Relaxed crystal structures

LaFe2H6 (P6/mmm), relaxed in r2SCAN:
{"group": "P6/mmm", "cell": {"a": 4.454, "c": 4.589}, "sites": [["La", "1a", 0, 0, 0], ["Fe", "2d", "1/3", "2/3", 0.5], ["H", "6i", 0.5, 0, 0.258]]}

CaCo2H6 (P6/mmm), relaxed in r2SCAN:
{"group": "P6/mmm", "cell": {"a": 4.364, "c": 4.325}, "sites": [["Ca", "1a", 0, 0, 0], ["Co", "2d", "1/3", "2/3", 0.5], ["H", "6i", 0.5, 0, 0.2634]]}

CeFe2H6 (Cmmm), relaxed in r2SCAN:
{"group": "Cmmm", "cell": {"a": 4.359, "b": 7.695, "c": 4.557}, "sites": [["Ce", "2a", 0, 0, 0], ["Fe", "4j", 0, 0.3372, 0.5], ["H", "4h", 0.2511, 0, 0.5], ["H", "8m", 0.25, 0.25, 0.2461]]}

ThCo2H6 (P6/mmm), relaxed in r2SCAN:
{"group": "P6/mmm", "cell": {"a": 4.406, "c": 4.256}, "sites": [["Th", "1a", 0, 0, 0], ["Co", "2d", "1/3", "2/3", 0.5], ["H", "6i", 0.5, 0, 0.2552]]}

LaCo2H6 (Cmmm), relaxed in r2SCAN:
{"group": "Cmmm", "cell": {"a": 4.486, "b": 7.722, "c": 4.45}, "sites": [["La", "2a", 0, 0, 0], ["Co", "4j", 0, 0.3466, 0.5], ["H", "4l", 0, 0.5, 0.2377], ["H", "8m", 0.25, 0.25, 0.2767]]}

SrCo2H6 (Pmma), relaxed in r2SCAN:
{"group": "Pmma", "cell": {"a": 7.728, "b": 4.664, "c": 4.48}, "sites": [["Sr", "2e", 0.25, 0, 0.247], ["Co", "4j", 0.0897, 0.5, 0.729], ["H", "4g", 0, 0.3078, 0], ["H", "4h", 0, 0.2629, 0.5], ["H", "4k", 0.25, 0.2658, 0.7653]]}

CaCo2H6 (Pmma), relaxed in r2SCAN:
{"group": "Pmma", "cell": {"a": 7.598, "b": 4.384, "c": 4.387}, "sites": [["Ca", "2e", 0.25, 0, 0.2502], ["Co", "4j", 0.0893, 0.5, 0.7301], ["H", "4g", 0, 0.2901, 0], ["H", "4h", 0, 0.2455, 0.5], ["H", "4k", 0.25, 0.2492, 0.7666]]}

AcFe2H6 (P6/mmm), relaxed in r2SCAN:
{"group": "P6/mmm", "cell": {"a": 4.54, "c": 4.733}, "sites": [["Ac", "1a", 0, 0, 0], ["Fe", "2d", "1/3", "2/3", 0.5], ["H", "6i", 0.5, 0, 0.2681]]}

La2CoH6 (Fm-3m), relaxed in r2SCAN:
{"group": "Fm-3m", "cell": {"a": 7.348}, "sites": [["La", "8c", 0.25, 0.25, 0.25], ["Co", "4a", 0, 0, 0], ["H", "24e", 0.2295, 0, 0]]}

Ba2CoH6 (Fm-3m), relaxed in r2SCAN:
{"group": "Fm-3m", "cell": {"a": 7.853}, "sites": [["Ba", "8c", 0.25, 0.25, 0.25], ["Co", "4a", 0, 0, 0], ["H", "24e", 0.2043, 0, 0]]}
